Relaxed surfaces of Cu2BeSnSe4 (I-42m)

Miller indices refer to the conventional cell with roughly a = 5.5 Å, c = 11.3 Å. A slab's termination, or an adsorbate's site, needn't be the most stable one. Unless it was free, the lattice is the bulk crystal's, which may come from another functional.

A (001) slab (3 Be, 6 Cu, 12 Se and 3 Sn atoms), relaxed in r2SCAN+rVV10:
24
Lattice="5.501 0 0 0 5.501 0 0 0 31.1109" pbc="T T F"
Cu 0 2.751 8.229
Se 3.807 1.341 8.465
Se 1.694 4.16 8.465
Sn 0 0 9.921
Be 2.751 2.751 9.921
Se 1.504 1.53 11.381
Se 3.997 3.971 11.381
Cu 2.751 0 12.726
Cu 0 2.751 12.77
Se 4.264 1.227 14.122
Se 1.237 4.274 14.122
Be 0 0 15.555
Sn 2.751 2.751 15.555
Se 1.237 1.227 16.989
Se 4.264 4.274 16.989
Cu 0 2.751 18.341
Cu 2.751 0 18.385
Se 3.997 1.53 19.73
Se 1.504 3.971 19.73
Sn 0 0 21.189
Be 2.751 2.751 21.19
Se 1.694 1.341 22.646
Se 3.807 4.16 22.646
Cu 0 2.751 22.882

A (112) slab (4 Be, 8 Cu, 16 Se and 4 Sn atoms), relaxed in r2SCAN+rVV10 with the first 16 atoms held:
32
Lattice="6.8269 0 0 0 7.7796 0 0 0 24.8191" pbc="T T F"
Se 2.403 3.89 10.337
Se 5.649 1.741 10.469
Se 5.649 6.039 10.469
Se 2.17 0 10.672
Be 0 0 11.286
Cu 3.413 1.945 11.286
Sn 0 3.89 11.286
Cu 3.413 5.835 11.286
Se 0.187 0 13.533
Se 3.432 2.149 13.666
Se 3.432 5.63 13.666
Se 6.781 3.89 13.869
Sn 4.611 0 14.482
Cu 1.197 1.945 14.482
Be 4.611 3.89 14.482
Cu 1.197 5.835 14.482
Se 4.631 0 7.196
Se 1.079 2.124 7.203
Se 1.079 5.656 7.203
Se 4.349 3.89 7.426
Sn 2.231 0 8.045
Cu 5.622 2.011 8.025
Be 2.227 3.89 8.046
Cu 5.622 5.768 8.025
Se 4.709 3.89 16.689
Se 1.309 1.852 16.929
Se 1.309 5.928 16.929
Be 2.333 0 17.107
Se 4.519 0 17.137
Cu 5.839 1.911 17.059
Cu 5.839 5.869 17.059
Sn 2.544 3.89 18.241

A (102) slab (6 Be, 12 Cu, 24 Se and 6 Sn atoms), relaxed in r2SCAN+rVV10:
48
Lattice="5.501 0 0 0 15.7146 0 0 0 24.3497" pbc="T T F"
Sn 0.175 3.984 7.005
Se 3.98 5.99 7.126
Se 4.377 13.673 7.101
Se 4.235 10.043 7.16
Se 3.885 2.027 7.295
Cu 5.048 0.074 7.759
Cu 5.061 7.908 7.793
Be 5.214 11.896 7.825
Se 1.578 0.182 9.013
Cu 2.976 13.916 8.971
Be 2.792 2.157 9.183
Cu 2.853 5.899 9.193
Se 1.387 12.074 9.207
Sn 2.782 9.892 9.25
Se 1.5 3.953 9.358
Se 1.296 7.785 9.362
Sn 0.065 0.14 11.108
Se 4.036 2.226 11.108
Se 4.29 6.129 11.115
Cu 0.031 4.089 11.213
Be 0.061 7.993 11.247
Cu 0.051 11.962 11.188
Se 4.01 13.795 11.205
Se 4.336 9.897 11.327
Se 1.585 12.059 13.023
Cu 2.781 2.152 13.137
Se 1.26 8.161 13.145
Be 2.812 13.962 13.102
Se 1.539 0.111 13.235
Se 1.286 4.014 13.241
Sn 2.816 6.1 13.242
Cu 2.801 9.994 13.162
Se 4.25 2.288 14.991
Se 4.047 14.17 14.988
Se 4.137 9.881 15.143
Sn 0.032 12.063 15.099
Cu 0.102 0.342 15.157
Be 0.041 4.084 15.166
Se 4.329 6.059 15.337
Cu 0.226 8.039 15.378
Be 2.463 10.06 16.525
Cu 2.298 6.166 16.59
Cu 2.311 14.047 16.557
Se 1.134 4.214 17.055
Se 1.23 0.251 17.224
Se 1.626 8.282 17.249
Se 1.485 11.912 17.19
Sn 2.926 2.257 17.344

A (211) slab (5 Be, 10 Cu, 20 Se and 5 Sn atoms), relaxed in r2SCAN+rVV10 with the first 15 atoms held:
40
Lattice="6.8269 0 0 0.1778 10.3488 0 0 0 26.1909" pbc="T T F"
Se 2.44 2.069 10.975
Cu 3.591 8.156 11.345
Se 1.356 8.836 11.842
Sn 2.394 4.462 11.946
Se 6.818 5.342 12.303
Cu 1.197 0.769 12.547
Se 5.789 1.603 12.665
Be 0.178 7.425 13.148
Se 4.835 7.993 13.378
Cu 5.808 3.731 13.748
Se 3.572 4.412 14.245
Sn 4.611 0.038 14.349
Se 2.208 0.918 14.706
Cu 3.591 6.694 14.95
Se 1.356 7.527 15.068
Se 2.138 3.939 7.341
Sn 4.096 2.215 7.47
Se 0.925 0.021 7.612
Se 0.134 6.526 8.416
Cu 3.22 10.316 8.362
Be 2.041 5.548 8.727
Cu 1.316 2.125 8.779
Se 5.812 2.885 9.416
Sn 0.277 8.841 9.483
Se 4.703 9.775 9.996
Cu 5.86 5.189 10.077
Se 3.56 6.013 10.232
Be 4.667 1.567 10.769
Be 2.395 2.989 15.655
Se 0.179 3.508 15.798
Cu 1.456 9.653 16.189
Se 5.917 10.332 16.7
Sn 0.486 5.895 16.818
Cu 5.276 2.356 16.872
Se 4.822 6.661 17.104
Be 4.524 8.763 17.378
Se 3.223 3.08 17.644
Cu 2.948 5.375 17.933
Se 2.613 9.242 18.235
Se 1.736 7.081 18.935

A (111) slab (6 Be, 12 Cu, 24 Se and 6 Sn atoms), relaxed in r2SCAN+rVV10 with the first 19 atoms held:
48
Lattice="7.7796 0 0 -3.8898 11.8757 0 0 0 25.0291" pbc="T T F"
Be 0 6.575 10.539
Sn 3.89 6.575 10.539
Se 3.89 2.059 10.815
Se 0 1.925 11.201
Cu 1.945 3.287 11.457
Cu 5.835 3.287 11.457
Se -2.149 10.521 11.907
Se 2.149 10.521 11.907
Be 0 0 12.376
Sn 3.89 0 12.376
Se 0 7.359 12.653
Se 3.89 7.226 13.039
Cu -1.945 8.588 13.295
Cu 1.945 8.588 13.295
Se 2.149 3.946 13.744
Se 5.63 3.946 13.744
Sn 0 5.301 14.214
Be 3.89 5.301 14.214
Se 0 0.785 14.49
Se 3.89 2.861 7.248
Se 0 3.2 7.22
Cu 2.049 3.897 8.161
Cu 5.731 3.897 8.161
Se -1.762 11.686 8.183
Se 1.762 11.686 8.183
Be 3.89 1.169 8.643
Sn 0 1.124 8.699
Se 3.89 8.584 9.009
Se 0 8.367 9.323
Cu -1.887 9.742 9.601
Cu 1.887 9.742 9.601
Se 1.751 5.22 10.07
Se 6.028 5.22 10.07
Se 3.89 0.651 14.899
Cu 1.911 2.029 15.227
Cu 5.869 2.029 15.227
Be 0 10.409 15.504
Se -1.854 9.351 15.626
Se 1.854 9.351 15.626
Se 3.89 5.951 16.317
Cu -1.893 7.145 16.348
Cu 1.893 7.145 16.348
Sn 3.89 10.99 16.568
Se 0 5.823 16.789
Be 0 3.622 17.329
Se 1.829 2.536 17.554
Se 5.95 2.536 17.554
Sn 3.89 4.112 18.318

A (323) slab (8 Be, 16 Cu, 32 Se and 8 Sn atoms), relaxed in r2SCAN+rVV10 with the first 25 atoms held:
64
Lattice="10.3503 0 0 -4.6202 11.6111 0 0 0 25.4003" pbc="T T F"
Se 1.993 5.368 10.598
Be 1.462 3.188 10.823
Cu 8.099 4.421 11.176
Se -1.61 6.722 11.197
Se 5.224 8.094 11.378
Sn 4.386 5.654 11.529
Se 1.468 9.113 11.532
Cu 0.672 6.888 11.883
Se -2.51 10.301 12.01
Be -3.041 8.121 12.236
Se 8.858 0.044 12.61
Cu 3.596 9.354 12.589
Se 5.341 1.415 12.791
Se 1.585 2.434 12.945
Sn -0.117 10.587 12.942
Cu 0.79 0.21 13.295
Se 7.958 3.623 13.423
Be 7.427 1.443 13.648
Cu 3.713 2.676 14.002
Se 4.355 4.977 14.022
Se 0.838 6.348 14.203
Sn 0 3.909 14.355
Se -2.918 7.367 14.358
Cu 6.637 5.143 14.708
Se 3.455 8.556 14.836
Se 3.901 4.974 6.994
Se 0.011 6.196 7.113
Sn 2.17 3.089 7.462
Se 6.47 7.175 7.668
Cu -0.12 4.237 8.199
Be 5.52 5.357 8.325
Cu 2.158 6.148 8.251
Se 2.755 8.469 8.376
Se -0.729 9.882 8.462
Se 5.866 10.831 8.647
Sn -1.547 7.49 8.701
Se 6.523 0.424 9.038
Cu 5.013 8.628 8.992
Be 1.361 9.841 9.342
Cu -2.381 11.12 9.699
Se 2.869 1.847 9.755
Sn 8.848 0.52 10.046
Se -0.651 3.036 10.053
Se 5.96 4.161 10.113
Cu 5.183 1.867 10.39
Be 2.936 6.372 15.174
Cu -0.815 7.454 15.495
Se -0.256 9.885 15.494
Cu 2.058 10.228 15.573
Se -3.771 11.185 15.7
Se 7.492 0.779 15.762
Sn 5.847 8.619 15.928
Be -1.655 11.492 15.962
Cu 9.705 1.262 16.291
Se 3.597 1.889 16.312
Se 0.028 3.41 16.931
Cu 2.427 3.825 16.926
Se 6.659 4.371 17.023
Be -1.64 4.839 17.263
Se 3.082 6 17.294
Cu 5.383 6.359 17.49
Sn 5.956 1.851 17.675
Se -1.148 6.866 17.771
Se 7.016 7.827 18.246

A (215) slab (7 Be, 14 Cu, 28 Se and 7 Sn atoms), relaxed in r2SCAN+rVV10 with the first 22 atoms held:
56
Lattice="10.3503 0 0 -3.041 9.8935 0 0 0 25.745" pbc="T T F"
Cu 0.79 8.593 10.73
Se 5.127 4.544 11.091
Be 3.041 5.4 11.144
Se 7.574 1.527 11.372
Cu 5.292 2.207 11.559
Se 6.895 7.986 11.658
Sn 4.503 8.908 11.973
Se 8.883 4.667 12.114
Cu 6.754 5.715 12.388
Se 0.741 1.666 12.749
Be 9.006 2.523 12.802
Se 0.148 8.543 13.03
Cu -2.134 9.223 13.217
Se 2.51 5.108 13.316
Sn 0.117 6.031 13.631
Se 4.497 1.789 13.772
Cu 2.369 2.838 14.046
Se 3.665 8.682 14.407
Be 1.579 9.539 14.46
Se 6.113 5.666 14.688
Cu 3.831 6.346 14.875
Se 8.475 2.231 14.974
Se 4.72 3.391 7.012
Se 6.61 0.379 7.562
Se 6.165 7.288 7.935
Be 5.022 1.578 8.208
Cu 2.937 4.051 8.172
Se 8.387 3.799 8.407
Cu 4.209 8.332 8.621
Se 0.028 0.562 8.694
Sn 6.108 4.85 8.676
Cu 8.13 1.483 8.983
Se -0.816 7.532 9.36
Be 7.503 8.306 9.448
Se 1.48 4.451 9.812
Cu -0.889 5.285 9.857
Se 3.945 0.977 10.026
Sn 1.499 1.872 10.27
Se 2.919 7.554 10.436
Sn 6.095 3.167 15.29
Se 7.465 8.871 15.432
Cu 5.287 9.81 15.775
Cu -0.305 3.609 16.004
Se -0.727 5.886 16.076
Be 7.453 6.777 16.168
Se 1.732 2.597 16.403
Se 0.967 9.304 16.579
Cu 1.225 7.005 16.765
Be 3.359 3.757 17.165
Se 3.209 5.914 17.177
Sn 1.499 0.041 17.512
Cu 5.774 0.605 17.553
Se 5.314 2.953 17.71
Se 4.85 9.787 18.088
Se 7.267 6.527 18.293
Sn 4.884 7.284 18.905

A (323) slab (8 Be, 16 Cu, 32 Se and 8 Sn atoms), relaxed in r2SCAN+rVV10 with the first 24 atoms held:
64
Lattice="10.3503 0 0 -4.6202 11.6111 0 0 0 25.2284" pbc="T T F"
Cu 0.672 6.888 10.672
Se -2.51 10.301 10.799
Be -3.041 8.121 11.025
Se 8.858 0.044 11.399
Cu 3.596 9.354 11.378
Se 5.341 1.415 11.58
Se 1.585 2.434 11.734
Sn -0.117 10.587 11.731
Cu 0.79 0.21 12.084
Se 7.958 3.623 12.212
Be 7.427 1.443 12.438
Cu 3.713 2.676 12.791
Se 4.355 4.977 12.811
Se 0.838 6.348 12.993
Sn 0 3.909 13.144
Se -2.918 7.367 13.147
Cu 6.637 5.143 13.497
Se 3.455 8.556 13.625
Be 2.924 6.376 13.85
Cu -0.79 7.609 14.203
Se -0.148 9.91 14.224
Se -3.665 11.281 14.405
Se 7.55 0.689 14.56
Sn 5.847 8.842 14.557
Se 2.634 8.822 6.814
Se -0.736 9.918 7.337
Sn -0.487 7.356 7.62
Se 5.796 10.83 7.596
Se 6.537 0.606 7.882
Cu 2.141 6.984 7.997
Be 1.34 10.086 8.102
Cu 4.467 8.95 8.189
Se 2.84 1.804 8.504
Cu -2.389 11.145 8.543
Se -0.62 3.159 8.628
Sn 8.87 0.764 8.883
Se 5.996 4.13 8.864
Cu 5.071 1.96 9.214
Be 1.393 3.022 9.539
Se 2.065 5.272 9.492
Cu 8.118 4.392 9.916
Se -1.644 6.725 9.984
Se 5.224 8.02 10.19
Sn 4.506 5.53 10.31
Se 1.473 9.159 10.31
Cu 2.135 10.069 14.986
Se 3.725 1.807 15.066
Be -1.667 11.326 15.36
Cu 9.635 0.798 15.726
Se -0.076 3.24 15.687
Cu 2.265 3.47 15.728
Se 6.865 4.417 15.831
Se 2.943 5.695 15.946
Be -1.43 4.926 16.155
Cu 5.204 5.923 16.308
Sn 6.083 1.83 16.474
Se -0.741 6.931 16.562
Se 5.852 8.045 17.033
Cu -2.2 8.666 17.061
Se 2.414 9.696 17.353
Be 4.556 9.783 17.428
Se -2.176 10.901 17.533
Se 5.755 11.539 17.831
Sn 1.704 7.136 17.883
